Relaxed structures from a DFT study of the Σ75 (7-51)[11-2] symmetric tilt grain boundary in rock-salt TiC

They can include metastable forms and reference structures, such as a clean host or a free molecule. Learned potentials proposed many of the starting structures, and made any amorphous part.

One form of the boundary (48 C and 48 Ti atoms), relaxed in r2SCAN:
96
Lattice="5.3002 0 0 -2.6501 7.6501 0 0 0 24.4954" pbc="T T T"
C -1.352 7.619 0.12
Ti 4.833 1.181 0.374
C 3.06 2.405 0.623
Ti 1.29 3.638 0.855
C -0.468 4.866 1.106
Ti 3.065 6.102 1.323
C 1.303 7.33 1.64
Ti 2.19 0.885 1.889
C 0.411 2.099 2.14
Ti 3.958 3.299 2.33
C 2.189 4.543 2.571
Ti 0.401 5.811 2.804
C -1.346 7.052 3.203
Ti 4.856 0.614 3.398
C 3.071 1.76 3.736
Ti 1.328 2.978 3.845
C -0.477 4.228 4.044
Ti 3.048 5.411 4.147
C 1.284 6.731 4.616
Ti 2.153 0.395 5.024
C 0.484 1.551 5.357
Ti 3.998 2.75 5.495
C 2.193 3.974 5.485
Ti 0.482 5.062 5.545
C 1.958 6.668 5.811
Ti 3.146 5.247 6.902
C -0.435 4.048 6.989
C 3.161 1.587 7.13
Ti 1.4 2.78 7.052
Ti 4.932 0.4 7.503
C -1.246 6.767 7.87
Ti 0.417 5.495 8.324
C 2.226 4.307 8.426
Ti 4.007 3.043 8.638
C 0.481 1.838 8.773
Ti 2.259 0.63 9.043
C 1.37 7.096 9.292
Ti 3.096 5.864 9.692
C -0.41 4.607 9.898
Ti 1.369 3.366 10.138
C 3.124 2.159 10.344
Ti 4.897 0.945 10.593
C -1.291 7.382 10.851
Ti 0.462 6.163 11.161
C 2.239 4.926 11.373
Ti 4.002 3.691 11.629
C 0.469 2.464 11.858
Ti 2.24 1.246 12.104
C 4.002 0.032 12.367
Ti -2.183 6.469 12.621
C -0.41 5.245 12.87
Ti 1.36 4.012 13.102
C 3.118 2.784 13.353
Ti -0.415 1.549 13.57
C 1.347 0.32 13.888
Ti 0.461 6.765 14.137
C 2.239 5.551 14.388
Ti -1.308 4.351 14.578
C 0.462 3.107 14.818
Ti 2.249 1.839 15.052
C 3.996 0.598 15.451
Ti -2.206 7.036 15.646
C -0.421 5.891 15.984
Ti 1.322 4.673 16.093
C 3.128 3.422 16.291
Ti -0.398 2.239 16.395
C 1.366 0.919 16.864
Ti 0.497 7.255 17.272
C 2.166 6.099 17.605
C 0.457 3.676 17.732
Ti -1.348 4.9 17.743
Ti 2.168 2.588 17.793
C 0.692 0.982 18.059
Ti -0.495 2.403 19.15
C 3.085 3.603 19.237
Ti 1.25 4.87 19.3
C -0.51 6.063 19.378
Ti -2.282 7.25 19.751
C 3.896 0.883 20.117
Ti 2.233 2.155 20.572
C 0.424 3.343 20.673
Ti -1.357 4.607 20.885
C 2.169 5.812 21.021
Ti 0.392 7.02 21.29
C 1.28 0.554 21.539
Ti -0.446 1.786 21.939
C 3.061 3.043 22.146
Ti 1.281 4.284 22.386
C -0.473 5.491 22.592
Ti -2.247 6.705 22.841
C 3.941 0.268 23.099
Ti 2.188 1.487 23.409
C 0.411 2.724 23.62
Ti -1.352 3.959 23.877
C 2.181 5.186 24.106
Ti 0.411 6.404 24.352

One form of the boundary (96 C and 96 Ti atoms), relaxed in r2SCAN:
192
Lattice="10.6003 0 0 -2.6501 7.6501 0 0 0 24.5031" pbc="T T T"
Ti -1.762 5.129 0.128
Ti 3.539 5.13 0.115
C 1.763 6.35 0.341
C 7.067 6.355 0.358
Ti 0.001 7.589 0.594
Ti 5.297 7.578 0.576
C 0.882 1.161 0.823
C 6.184 1.166 0.831
Ti 4.409 2.395 1.043
Ti 9.708 2.402 1.038
C 2.652 3.617 1.344
C 7.95 3.617 1.343
Ti 0.886 4.834 1.599
Ti 6.193 4.831 1.607
C -0.885 6.049 1.857
C 4.423 6.043 1.86
Ti 2.662 7.255 2.067
Ti 7.965 7.258 2.073
C 3.536 0.84 2.312
C 8.836 0.851 2.313
Ti 1.744 2.101 2.52
Ti 7.04 2.092 2.518
C -0.002 3.325 2.892
C 5.309 3.324 2.915
Ti 3.556 4.503 3.134
Ti 8.835 4.521 3.158
C 1.768 5.721 3.418
C 7.085 5.735 3.428
Ti -0.002 6.942 3.57
Ti 5.32 6.915 3.575
C 6.179 0.526 3.786
C 0.886 0.554 3.8
Ti 4.371 1.746 3.904
Ti 9.655 1.735 3.88
C 2.664 2.998 4.283
C 7.978 3.004 4.343
Ti 0.889 4.277 4.599
Ti 6.237 4.263 4.714
C -0.857 5.451 5.08
C 4.47 5.46 5.078
Ti 2.733 6.65 5.088
Ti 7.998 6.686 5.136
C 3.516 0.278 5.221
C 8.854 0.304 5.244
Ti 1.817 1.505 5.331
Ti 7.097 1.462 5.311
C 5.732 2.892 6.286
C 6.177 0.126 6.718
C 0.903 0.201 6.721
Ti 4.476 1.19 6.691
Ti 9.796 1.331 6.683
C 0.393 2.986 6.729
Ti -0.019 6.606 6.714
Ti 5.357 6.629 6.719
C 1.522 3.786 6.759
C 1.808 5.174 6.778
C 7.132 5.39 6.787
Ti 3.766 4.2 6.936
Ti 8.776 4.264 6.951
C 5.274 2.858 7.617
Ti 1.817 1.599 8.065
Ti 7.043 1.58 8.054
C 3.517 0.345 8.185
C 8.848 0.406 8.17
Ti 7.978 6.804 8.345
C -0.874 5.524 8.399
C 4.468 5.565 8.436
Ti 2.714 6.745 8.361
Ti 6.221 4.397 8.801
Ti 0.926 4.396 8.877
C 7.992 3.167 8.961
C 2.651 3.14 9.147
Ti 4.412 1.927 9.425
Ti 9.652 1.86 9.509
C 0.888 0.682 9.621
C 6.192 0.653 9.631
Ti 0.009 7.082 9.874
Ti 5.304 7.054 9.862
C 1.766 5.847 10.046
C 7.078 5.869 10.048
Ti 3.551 4.641 10.322
Ti 8.846 4.642 10.275
C -0.002 3.439 10.539
C 5.317 3.452 10.557
Ti 1.763 2.221 10.891
Ti 7.048 2.214 10.902
C 3.539 0.968 11.109
C 8.838 0.99 11.101
Ti 2.654 7.407 11.353
Ti 7.96 7.386 11.359
C -0.884 6.173 11.575
C 4.421 6.175 11.587
Ti 0.886 4.958 11.843
Ti 6.195 4.951 11.83
C 2.655 3.738 12.099
C 7.953 3.735 12.082
Ti 4.412 2.52 12.367
Ti 9.712 2.521 12.379
C 0.883 1.295 12.61
C 6.187 1.3 12.592
Ti 2.653 0.072 12.827
Ti 7.949 0.061 12.845
C 1.766 6.484 13.083
C 7.068 6.489 13.075
Ti -1.758 5.248 13.29
Ti 3.541 5.256 13.295
C 0.001 4.033 13.595
C 5.298 4.033 13.595
Ti 1.757 2.819 13.858
Ti 7.064 2.816 13.851
C 3.527 1.607 14.112
C 8.835 1.602 14.109
Ti -0.015 0.392 14.324
Ti 5.288 0.395 14.319
C -0.886 6.8 14.564
C 4.414 6.81 14.563
Ti 6.206 5.55 14.772
Ti 0.91 5.558 14.77
C 7.953 4.325 15.144
C 2.641 4.326 15.166
Ti -0.885 3.129 15.409
Ti 4.394 3.147 15.386
C 0.865 1.915 15.68
C 6.182 1.929 15.669
Ti 2.631 0.735 15.826
Ti 7.952 0.708 15.821
C 1.771 7.124 16.038
Ti -1.704 5.915 16.132
C 7.065 7.096 16.052
Ti 3.579 5.904 16.156
C 5.286 4.652 16.534
C -0.028 4.646 16.594
Ti 7.062 3.373 16.851
Ti 1.713 3.387 16.965
Ti 5.217 1 17.34
C 3.48 2.19 17.33
C 8.807 2.199 17.332
Ti -0.047 0.964 17.388
C -0.904 7.346 17.496
C 4.435 7.372 17.473
Ti 6.133 6.145 17.583
Ti 0.853 6.188 17.563
C 2.218 4.758 18.538
Ti -1.846 6.319 18.935
Ti 3.474 6.46 18.942
Ti 2.593 1.021 18.97
Ti 7.969 1.044 18.965
C 0.818 2.26 19.038
C 6.143 2.477 19.03
C 6.428 3.864 19.01
C 7.557 4.665 18.98
C 7.047 7.45 18.972
C 1.773 7.524 18.97
Ti -0.826 3.386 19.203
Ti 4.184 3.45 19.187
C 2.677 4.792 19.869
Ti 0.907 6.07 20.306
Ti 6.134 6.051 20.316
C -0.898 7.244 20.422
C 4.433 7.305 20.436
Ti -0.028 0.846 20.596
Ti 5.236 0.905 20.613
C 3.483 2.085 20.687
C 8.824 2.126 20.651
Ti 1.73 3.253 21.053
Ti 7.025 3.254 21.128
C -0.042 4.483 21.212
C 5.299 4.51 21.398
Ti 3.538 5.723 21.677
Ti -1.702 5.79 21.761
C 1.759 6.997 21.883
C 7.062 6.968 21.872
Ti 2.646 0.596 22.113
Ti 7.942 0.568 22.126
C 0.872 1.781 22.3
C 6.184 1.803 22.297
Ti -0.895 3.008 22.526
Ti 4.399 3.009 22.574
C 2.634 4.198 22.809
C 7.953 4.211 22.791
Ti 6.187 5.429 23.143
Ti 0.902 5.436 23.154
C -0.888 6.661 23.353
C 4.411 6.682 23.36
Ti 5.296 0.243 23.605
Ti -0.01 0.264 23.611
C 3.53 1.475 23.838
C 8.834 1.477 23.826
Ti 1.756 2.699 24.081
Ti 7.065 2.692 24.094
C -0.003 3.915 24.333
C 5.295 3.912 24.351

One form of the boundary (48 C and 48 Ti atoms), relaxed in r2SCAN:
96
Lattice="5.3002 0 0 -2.6501 7.6501 0 0 0 24.6066" pbc="T T T"
Ti -0.4 1.401 0.197
C 3.125 2.638 0.407
Ti 1.356 3.864 0.646
C -0.407 5.096 0.883
Ti -2.179 6.322 1.101
C 1.361 7.537 1.392
Ti 2.252 1.111 1.648
C 0.474 2.327 1.904
Ti 4.019 3.54 2.125
C 2.242 4.78 2.383
Ti 0.455 6.02 2.597
C -1.283 7.233 2.947
Ti 4.916 0.79 3.178
C 3.119 2.009 3.441
Ti 1.35 3.224 3.618
C -0.415 4.471 3.874
Ti 3.075 5.657 3.974
C 1.411 6.955 4.428
Ti 2.281 0.567 4.621
C 0.49 1.689 5.049
Ti 4.03 2.934 5.13
C 2.226 4.175 5.326
Ti 0.5 5.391 5.446
Ti 4.903 0.29 6.291
C 3.095 1.334 6.716
C -1.016 6.786 6.72
Ti 1.312 2.778 6.83
C -0.431 3.966 6.793
Ti 3.171 5.084 6.807
C 0.117 7.587 6.778
Ti 0.468 5.369 8.175
C 2.19 4.155 8.273
Ti 4.045 2.874 8.442
C 0.482 1.672 8.492
Ti 2.21 0.485 8.941
C 1.297 6.839 9.271
Ti 2.995 5.587 9.644
C -0.468 4.393 9.718
Ti 1.306 3.141 9.965
C 3.074 1.928 10.113
Ti 4.842 0.709 10.408
C -1.359 7.172 10.633
Ti 0.379 5.943 11.008
C 2.181 4.693 11.22
Ti 3.961 3.462 11.465
C 0.416 2.25 11.681
Ti 2.183 1.036 11.95
C 1.293 7.468 12.202
Ti 3.05 6.249 12.5
C -0.475 5.013 12.711
Ti 1.294 3.786 12.95
C 3.057 2.554 13.187
Ti 4.829 1.328 13.404
C 1.289 0.113 13.695
Ti 0.398 6.54 13.951
C 2.176 5.323 14.207
Ti -1.369 4.11 14.428
C 0.408 2.87 14.686
Ti 2.195 1.63 14.901
C 3.933 0.418 15.25
Ti -2.266 6.86 15.481
C -0.469 5.641 15.744
Ti 1.3 4.426 15.921
C 3.065 3.179 16.177
Ti -0.425 1.993 16.277
C 1.239 0.695 16.732
Ti 0.369 7.083 16.925
Ti -1.38 4.716 17.434
C 2.16 5.961 17.352
C 0.424 3.475 17.63
Ti 2.15 2.26 17.749
Ti -2.253 7.36 18.594
C 3.666 0.865 19.023
C -0.445 6.316 19.019
C 2.533 0.063 19.082
Ti -0.521 2.566 19.11
C 3.081 3.684 19.097
Ti 1.338 4.872 19.133
Ti 2.182 2.281 20.478
C 0.46 3.496 20.576
Ti -1.395 4.776 20.746
C 2.168 5.978 20.795
Ti 0.44 7.165 21.244
C 1.353 0.811 21.575
Ti -0.345 2.063 21.948
C 3.118 3.257 22.021
Ti 1.344 4.509 22.268
C -0.424 5.722 22.417
Ti -2.192 6.941 22.711
C 4.009 0.478 22.937
Ti 2.271 1.707 23.312
C 0.469 2.957 23.523
Ti -1.31 4.188 23.768
C 2.234 5.4 23.985
Ti 0.468 6.614 24.253
C 1.357 0.182 24.505

One form of the boundary (48 C and 48 Ti atoms), relaxed in r2SCAN:
96
Lattice="5.3002 0 0 -2.6501 7.6501 0 0 0 24.7975" pbc="T T T"
C -1.234 7.379 0.081
Ti 4.958 0.955 0.316
C 3.171 2.163 0.562
Ti 1.403 3.378 0.772
C -0.38 4.63 1.044
Ti 3.118 5.818 1.181
C 1.448 7.1 1.654
Ti 2.338 0.677 1.753
C 0.501 1.879 2.081
Ti 4.039 3.094 2.293
C 2.263 4.344 2.517
Ti 0.501 5.498 2.623
Ti 5.032 0.404 3.367
C -0.946 6.955 3.529
C 3.139 1.5 3.817
Ti 1.391 2.858 3.761
C 1.973 0.64 3.986
C -0.421 4.013 3.989
Ti 3.17 5.307 4.112
C 2.062 6.748 5.261
Ti 0.471 5.087 5.435
C 2.162 3.938 5.506
Ti 3.832 2.841 5.57
Ti 2.1 0.265 6.192
C 1.215 6.797 6.388
Ti 3.012 5.444 6.878
C -0.501 4.223 6.965
C 3.018 1.765 7.296
Ti 1.298 3.07 7.299
Ti 4.737 0.549 7.78
C -1.411 7.029 7.895
Ti 0.347 5.779 8.263
C 2.125 4.529 8.474
Ti 3.928 3.308 8.721
C 0.359 2.098 8.929
Ti 2.106 0.893 9.201
C 1.252 7.324 9.424
Ti 3.014 6.087 9.754
C -0.524 4.863 9.949
Ti 1.252 3.638 10.219
C 3.01 2.403 10.445
Ti 4.778 1.184 10.695
C -1.402 7.615 10.945
Ti 0.349 6.392 11.212
C 2.133 5.171 11.455
Ti 3.897 3.956 11.681
C 0.359 2.71 11.952
Ti 2.149 1.49 12.15
C 3.884 0.271 12.479
Ti -2.308 6.696 12.715
C -0.521 5.487 12.961
Ti 1.247 4.273 13.171
C 3.03 3.02 13.442
Ti -0.468 1.832 13.58
C 1.202 0.55 14.053
Ti 0.312 6.974 14.152
C 2.149 5.772 14.479
Ti -1.389 4.557 14.691
C 0.387 3.306 14.916
Ti 2.149 2.152 15.022
Ti -2.382 7.247 15.765
C 3.596 0.695 15.928
Ti 1.259 4.792 16.159
C -0.489 6.15 16.215
C 3.071 3.637 16.387
C 0.677 7.01 16.385
Ti -0.52 2.343 16.511
C 0.588 0.902 17.66
Ti 2.179 2.563 17.833
C 0.488 3.713 17.905
Ti -1.182 4.81 17.969
Ti 0.55 7.386 18.591
C 1.435 0.853 18.787
Ti -0.362 2.206 19.277
C 3.151 3.427 19.363
Ti 1.352 4.58 19.698
C -0.368 5.885 19.695
Ti -2.087 7.101 20.179
C 4.061 0.621 20.293
Ti 2.303 1.871 20.661
C 0.525 3.121 20.873
Ti -1.278 4.343 21.12
C 2.291 5.552 21.328
Ti 0.544 6.757 21.6
C 1.398 0.326 21.823
Ti -0.364 1.563 22.153
C 3.174 2.787 22.348
Ti 1.398 4.012 22.618
C -0.36 5.247 22.844
Ti -2.127 6.466 23.094
C 4.052 0.035 23.344
Ti 2.301 1.258 23.611
C 0.517 2.479 23.854
Ti -1.247 3.694 24.08
C 2.291 4.94 24.351
Ti 0.502 6.16 24.549

The cleaved cell (48 C and 48 Ti atoms), relaxed in r2SCAN:
96
Lattice="5.3002 0 0 -2.6501 7.6501 0 0 0 37.4954" pbc="T T F"
Ti 3.387 5.16 6.965
C -0.285 4.121 7.115
Ti 1.401 2.808 7.505
C 3.124 1.561 7.64
Ti 4.807 0.372 7.998
C -1.367 6.684 8.007
C 2.263 4.298 8.508
Ti 0.439 5.465 8.482
Ti 4.004 3.04 8.861
C 0.468 1.841 9.026
Ti 2.237 0.636 9.329
C 1.347 7.075 9.553
Ti 3.119 5.847 9.886
C -0.398 4.616 10.104
Ti 1.364 3.386 10.42
C 3.116 2.166 10.596
Ti 4.883 0.936 10.896
C -1.306 7.361 11.089
Ti 0.457 6.143 11.385
C 2.235 4.918 11.584
Ti 3.994 3.686 11.859
C 0.469 2.468 12.086
Ti 2.236 1.242 12.349
C 3.999 0.025 12.605
Ti -2.184 6.454 12.854
C -0.416 5.241 13.104
Ti 1.352 4.009 13.344
C 3.114 2.781 13.59
Ti -0.422 1.54 13.816
C 1.342 0.314 14.124
Ti 0.456 6.757 14.365
C 2.235 5.544 14.618
Ti -1.313 4.344 14.809
C 0.458 3.106 15.051
Ti 2.241 1.834 15.282
C 3.992 0.594 15.683
Ti -2.208 7.029 15.873
C -0.427 5.887 16.22
Ti 1.315 4.667 16.324
C 3.121 3.42 16.53
Ti -0.407 2.236 16.628
C 1.357 0.915 17.102
Ti 0.506 7.258 17.484
C 2.162 6.098 17.836
Ti 2.16 2.586 18.028
C 0.45 3.673 17.968
Ti -1.354 4.901 17.979
C 0.66 0.982 18.28
Ti -0.506 2.4 19.385
C 3.076 3.598 19.472
Ti 1.241 4.867 19.539
C -0.52 6.056 19.622
Ti -2.287 7.248 19.999
C 3.89 0.885 20.367
Ti 2.229 2.154 20.812
C 0.415 3.342 20.908
Ti -1.364 4.605 21.123
C 2.159 5.81 21.251
Ti 0.387 7.018 21.526
C 1.274 0.553 21.771
Ti -0.449 1.789 22.172
C 3.056 3.047 22.385
Ti 1.274 4.279 22.627
C -0.481 5.487 22.833
Ti -2.252 6.702 23.086
C 3.935 0.263 23.335
Ti 2.183 1.486 23.641
C 0.403 2.727 23.862
Ti -1.363 3.953 24.115
C 2.172 5.179 24.34
Ti 0.4 6.394 24.568
C -1.36 7.615 24.829
Ti 4.826 1.195 25.079
C 3.052 2.42 25.359
Ti 1.295 3.636 25.604
C -0.47 4.869 25.877
Ti 3.038 6.074 26.074
C 1.284 7.296 26.363
Ti 2.164 0.877 26.55
C 0.394 2.106 26.86
Ti 3.927 3.337 27.067
C 2.173 4.559 27.381
Ti 0.392 5.735 27.519
C -1.339 6.999 27.82
Ti 4.8 0.628 27.955
C 3.039 1.78 28.433
Ti 1.291 2.989 28.627
C -0.452 4.264 28.971
Ti 3.057 5.467 29.058
Ti 2.048 0.214 29.439
C 1.396 6.823 29.794
C 0.292 1.297 29.939
Ti 3.904 2.781 29.957
C 2.577 7.59 30.067
C 2.24 3.985 30.352
Ti 0.653 5.086 30.53

The cleaved cell (48 C and 48 Ti atoms, net moment 1.7 μB), relaxed in r2SCAN:
96
Lattice="5.3002 0 0 -2.6501 7.6501 0 0 0 37.4954" pbc="T T F"
Ti 3.235 5.217 6.695
Ti 1.551 2.713 7.132
C 3.182 1.624 7.301
Ti 4.838 0.33 7.659
C -1.33 6.675 7.686
C 2.25 4.276 8.176
Ti 0.455 5.518 8.155
Ti 4.009 3.012 8.614
C 0.495 1.835 8.662
Ti 2.242 0.614 9.033
C 1.347 7.038 9.224
Ti 3.135 5.821 9.577
C -0.386 4.612 9.75
Ti 1.368 3.373 10.067
C 3.139 2.146 10.268
Ti 4.901 0.915 10.572
C -1.287 7.355 10.756
Ti 0.479 6.128 11.062
C 2.25 4.904 11.255
Ti 4.011 3.674 11.538
C 0.484 2.451 11.756
Ti 2.248 1.228 12.023
C 4.015 0.01 12.276
Ti -2.169 6.436 12.526
C -0.401 5.223 12.772
Ti 1.367 3.991 13.007
C 3.13 2.767 13.259
Ti -0.404 1.525 13.483
C 1.359 0.299 13.794
Ti 0.473 6.742 14.034
C 2.252 5.531 14.289
Ti -1.296 4.33 14.477
C 0.476 3.091 14.72
Ti 2.258 1.821 14.951
C 4.008 0.578 15.353
Ti -2.191 7.013 15.538
C -0.41 5.871 15.889
Ti 1.332 4.651 15.991
C 3.137 3.404 16.198
Ti -0.391 2.222 16.296
C 1.374 0.9 16.771
Ti 0.525 7.244 17.151
C 2.18 6.083 17.507
C 0.466 3.657 17.638
Ti -1.337 4.888 17.648
Ti 2.177 2.572 17.697
C 0.678 0.969 17.948
Ti -0.49 2.385 19.055
C 3.092 3.583 19.141
Ti 1.256 4.851 19.209
C -0.506 6.041 19.29
Ti -2.272 7.232 19.667
C 3.904 0.868 20.031
Ti 2.244 2.139 20.481
C 0.432 3.328 20.577
Ti -1.348 4.59 20.793
C 2.175 5.795 20.922
Ti 0.403 7.005 21.196
C 1.29 0.537 21.441
Ti -0.433 1.773 21.843
C 3.072 3.031 22.054
Ti 1.29 4.265 22.295
C -0.465 5.471 22.501
Ti -2.236 6.686 22.755
C 3.951 0.249 23.002
Ti 2.202 1.467 23.308
C 0.42 2.711 23.529
Ti -1.348 3.939 23.782
C 2.191 5.166 24.013
Ti 0.417 6.382 24.24
C -1.345 7.597 24.505
Ti 4.847 1.178 24.753
C 3.069 2.4 25.023
Ti 1.311 3.618 25.252
C -0.455 4.858 25.538
Ti 3.054 6.064 25.741
C 1.297 7.278 26.039
Ti 2.197 0.86 26.221
C 0.43 2.096 26.521
Ti 3.939 3.324 26.74
C 2.189 4.552 27.063
Ti 0.397 5.708 27.182
Ti 4.845 0.608 27.621
C -1.338 6.992 27.568
C 3.04 1.782 28.092
Ti 1.276 2.97 28.201
C -0.409 4.212 28.529
Ti 3.086 5.444 28.709
Ti 2.147 0.281 29.13
C 0.342 1.351 29.607
Ti 4.017 2.77 29.645
C 1.377 6.851 29.585
C 4.852 0.261 29.824
Ti 0.443 5.074 30.262
C 2.44 4.321 30.516
C -1.593 4.619 30.801
